Relaxed structures: R-3m PtTe(0001) on F-43m GaAs(110)

10 cells of PtTe(0001) on 6 of GaAs(110), with [10-10] along [1-1-2]; the film is strained by +0.9% and −1.2% in the plane and +0.4% along its normal. The learned potential PET-MAD placed the film on the substrate, for up to three pairs of terminations. DFT then relaxed up to 6 Å on each side of the interface, with the rest of the substrate held and the rest of the film rigid, and the same atoms of each slab alone.

The interface (72 As, 72 Ga, 40 Pt and 40 Te atoms), relaxed in r2SCAN+rVV10:
224
Lattice="3.9949 5.6497 0 -15.9798 11.2994 0 0 0 50.4" pbc="T T F"
As -0.008 1.229 7.204
As -7.998 6.878 7.204
As -4.003 6.878 7.204
As -0.008 6.878 7.204
As -11.993 12.528 7.204
As -7.998 12.528 7.204
Ga -2.005 2.421 7.873
Ga -9.995 8.071 7.873
Ga -6 8.071 7.873
Ga -2.005 8.071 7.873
Ga -13.99 13.72 7.873
Ga -9.995 13.72 7.873
Ga -0.001 0.015 9.357
Ga -7.991 5.665 9.357
Ga -3.996 5.665 9.357
Ga -0.001 5.665 9.357
Ga -11.986 11.314 9.357
Ga -7.991 11.314 9.357
As -5.995 4.246 9.457
As -2 4.246 9.457
As 1.995 4.246 9.457
As -13.985 9.896 9.457
As -9.99 9.896 9.457
As -5.995 9.896 9.457
As -0.001 1.387 11.423
As -7.991 7.037 11.423
As -3.996 7.037 11.423
As -0.001 7.037 11.423
As -11.986 12.687 11.423
As -7.991 12.687 11.423
Ga -1.998 2.811 11.455
Ga -9.988 8.46 11.455
Ga -5.992 8.46 11.455
Ga -1.998 8.46 11.455
Ga -13.982 14.11 11.455
Ga -9.988 14.11 11.455
Ga 0 0 13.436
As -5.992 4.237 13.436
As -1.997 4.237 13.436
As 1.998 4.237 13.436
Ga -7.99 5.65 13.436
Ga -3.995 5.65 13.436
Ga 0 5.65 13.436
As -13.982 9.887 13.436
As -9.987 9.887 13.436
As -5.992 9.887 13.436
Ga -11.985 11.299 13.436
Ga -7.99 11.299 13.436
As 0 1.412 15.434
Ga -1.998 2.825 15.434
Ga 1.998 2.825 15.434
As -7.99 7.062 15.434
As -3.995 7.062 15.434
As 0 7.062 15.434
Ga -9.987 8.475 15.434
Ga -5.992 8.475 15.434
Ga -1.997 8.475 15.434
As -11.985 12.712 15.434
As -7.99 12.712 15.434
Ga -9.987 14.124 15.434
Ga 0 0 17.431
As -5.992 4.237 17.431
As -1.997 4.237 17.431
As 1.998 4.237 17.431
Ga -7.99 5.65 17.431
Ga -3.995 5.65 17.431
Ga 0 5.65 17.431
As -13.982 9.887 17.431
As -9.987 9.887 17.431
As -5.992 9.887 17.431
Ga -11.985 11.299 17.431
Ga -7.99 11.299 17.431
As 0 1.412 19.429
Ga -1.998 2.825 19.429
Ga 1.998 2.825 19.429
As -7.99 7.062 19.429
As -3.995 7.062 19.429
As 0 7.062 19.429
Ga -9.987 8.475 19.429
Ga -5.992 8.475 19.429
Ga -1.997 8.475 19.429
As -11.985 12.712 19.429
As -7.99 12.712 19.429
Ga -9.987 14.124 19.429
Ga 0 0 21.426
As -5.992 4.237 21.426
As -1.997 4.237 21.426
As 1.998 4.237 21.426
Ga -7.99 5.65 21.426
Ga -3.995 5.65 21.426
Ga 0 5.65 21.426
As -13.982 9.887 21.426
As -9.987 9.887 21.426
As -5.992 9.887 21.426
Ga -11.985 11.299 21.426
Ga -7.99 11.299 21.426
As 0 1.412 23.424
Ga -1.998 2.825 23.424
Ga 1.998 2.825 23.424
As -7.99 7.062 23.424
As -3.995 7.062 23.424
As 0 7.062 23.424
Ga -9.987 8.475 23.424
Ga -5.992 8.475 23.424
Ga -1.997 8.475 23.424
As -11.985 12.712 23.424
As -7.99 12.712 23.424
Ga -9.987 14.124 23.424
As -5.98 4.233 25.427
As -1.998 4.227 25.421
As 1.993 4.208 25.439
Ga -7.978 5.647 25.404
Ga 0.005 5.635 25.398
Ga 3.987 5.639 25.421
Ga -3.983 5.661 25.432
As -9.992 9.875 25.421
As -5.98 9.875 25.431
Ga -11.988 11.295 25.406
Ga -7.985 11.283 25.399
As -9.992 15.526 25.424
As -0.015 1.393 27.434
Ga -1.979 2.845 27.445
As -7.966 7.112 27.384
As -3.955 7.08 27.449
As 0.021 7.077 27.388
Ga -9.994 8.488 27.447
As -11.994 12.735 27.403
As -7.999 12.726 27.39
Ga 1.967 2.827 27.482
Ga -5.948 8.501 27.473
Ga -1.956 8.507 27.46
Ga -9.996 14.149 27.457
Ga 0.001 5.279 28.992
Ga -7.99 10.921 28.989
Ga -11.986 10.957 29.027
Ga -3.941 10.959 28.976
Ga -3.931 5.354 29.17
Ga -12.049 16.621 29.164
As -1.965 4.019 29.583
As 1.953 4.017 29.623
As -9.995 9.691 29.593
As -1.955 9.732 29.594
As -5.95 9.763 29.579
As -10.004 15.385 29.575
Te 3.464 5.666 32.428
Te -3.45 6.195 32.392
Te 0.166 7.885 32.406
Te -12.906 12.967 32.441
Te -0.191 3.945 32.546
Te -6.152 12.426 32.547
Te -6.638 8.442 32.613
Te -3.076 10.165 32.612
Te -9.729 10.761 32.677
Te -9.302 14.667 32.665
Pt 0.787 1.849 33.699
Pt -2.516 4.104 33.67
Pt 1.166 5.838 33.66
Pt -2.096 8.026 33.694
Pt -11.653 14.861 33.721
Pt -5.655 6.348 33.761
Pt -5.334 10.318 33.84
Pt -12.032 10.941 33.821
Pt -8.889 8.626 33.871
Pt -8.381 12.592 33.885
Pt -1.504 2.081 35.165
Pt 2.058 3.767 35.191
Pt -4.758 4.244 35.209
Pt -1.107 5.968 35.152
Pt -14.321 11.095 35.242
Pt -7.907 6.535 35.281
Pt -4.331 8.238 35.253
Pt -10.694 12.839 35.28
Pt -11.129 8.871 35.355
Pt -7.549 10.498 35.368
Te -3.387 6.112 36.42
Te 0.211 7.827 36.428
Te -0.199 3.918 36.474
Te 3.366 5.636 36.451
Te -3.003 10.085 36.528
Te -13.003 12.989 36.471
Te -6.588 8.4 36.558
Te -9.823 10.748 36.599
Te -6.191 12.395 36.556
Te -9.417 14.704 36.579
Te 0.66 1.75 39.203
Te -2.536 4.009 39.203
Te 1.059 5.704 39.203
Te -5.732 6.269 39.203
Te -2.137 7.964 39.203
Te -8.928 8.529 39.203
Te -5.333 10.224 39.203
Te -12.124 10.789 39.203
Te -8.529 12.484 39.203
Te -11.725 14.744 39.203
Pt -1.617 1.92 40.46
Pt 1.978 3.615 40.46
Pt -4.813 4.18 40.46
Pt -1.218 5.875 40.46
Pt -8.009 6.439 40.46
Pt -4.413 8.134 40.46
Pt -11.205 8.699 40.46
Pt -7.609 10.394 40.46
Pt -14.401 10.959 40.46
Pt -10.805 12.654 40.46
Pt -0.297 3.789 41.949
Pt 3.298 5.484 41.949
Pt -3.493 6.048 41.949
Pt 0.102 7.743 41.949
Pt -6.689 8.308 41.949
Pt -3.094 10.003 41.949
Pt -9.885 10.568 41.949
Pt -6.29 12.263 41.949
Pt -13.081 12.828 41.949
Pt -9.486 14.523 41.949
Te 0.622 1.698 43.187
Te -2.574 3.958 43.187
Te 1.022 5.652 43.187
Te -5.77 6.218 43.187
Te -2.175 7.912 43.187
Te -8.966 8.477 43.187
Te -5.37 10.172 43.187
Te -12.162 10.737 43.187
Te -8.566 12.432 43.187
Te -11.762 14.692 43.187

The strained slab of R-3m PtTe(0001) alone (40 Pt and 40 Te atoms), relaxed in r2SCAN+rVV10:
80
Lattice="3.9949 5.6497 0 -15.9798 11.2994 0 0 0 24" pbc="T T F"
Te -0.164 3.963 6.666
Te 3.432 5.658 6.665
Te -3.359 6.223 6.666
Te 0.236 7.918 6.666
Te -6.556 8.483 6.666
Te -2.96 10.178 6.665
Te -9.751 10.743 6.665
Te -6.156 12.438 6.666
Te -12.947 13.002 6.666
Te -9.352 14.697 6.665
Pt 0.755 1.872 7.908
Pt -2.441 4.132 7.908
Pt 1.154 5.827 7.908
Pt -5.637 6.392 7.908
Pt -2.042 8.086 7.908
Pt -8.833 8.652 7.908
Pt -5.238 10.346 7.908
Pt -12.029 10.911 7.908
Pt -8.434 12.606 7.907
Pt -11.629 14.866 7.907
Pt -1.499 2.074 9.396
Pt 2.096 3.769 9.396
Pt -4.695 4.334 9.396
Pt -1.1 6.029 9.396
Pt -7.891 6.594 9.395
Pt -4.296 8.289 9.396
Pt -11.087 8.854 9.395
Pt -7.492 10.549 9.395
Pt -14.283 11.114 9.396
Pt -10.688 12.809 9.396
Te -0.177 3.944 10.654
Te 3.418 5.639 10.654
Te -3.373 6.204 10.654
Te 0.222 7.898 10.654
Te -6.57 8.463 10.654
Te -2.974 10.158 10.654
Te -9.765 10.723 10.654
Te -6.17 12.418 10.654
Te -12.961 12.983 10.654
Te -9.366 14.678 10.654
Te 0.721 1.826 13.364
Te -2.475 4.085 13.364
Te 1.12 5.781 13.364
Te -5.671 6.345 13.364
Te -2.075 8.04 13.364
Te -8.867 8.605 13.364
Te -5.271 10.3 13.364
Te -12.063 10.865 13.364
Te -8.467 12.56 13.364
Te -11.663 14.82 13.364
Pt -1.556 1.996 14.621
Pt 2.04 3.691 14.621
Pt -4.752 4.256 14.621
Pt -1.156 5.951 14.621
Pt -7.948 6.516 14.621
Pt -4.352 8.21 14.621
Pt -11.144 8.775 14.621
Pt -7.548 10.47 14.621
Pt -14.34 11.035 14.621
Pt -10.744 12.73 14.621
Pt -0.236 3.865 16.11
Pt 3.359 5.56 16.11
Pt -3.432 6.125 16.11
Pt 0.164 7.819 16.11
Pt -6.628 8.384 16.11
Pt -3.032 10.079 16.11
Pt -9.824 10.644 16.11
Pt -6.228 12.339 16.11
Pt -13.02 12.904 16.11
Pt -9.424 14.599 16.11
Te 0.683 1.774 17.348
Te -2.513 4.034 17.348
Te 1.083 5.729 17.348
Te -5.709 6.294 17.348
Te -2.113 7.989 17.348
Te -8.905 8.553 17.348
Te -5.309 10.248 17.348
Te -12.101 10.813 17.348
Te -8.505 12.508 17.348
Te -11.701 14.768 17.348
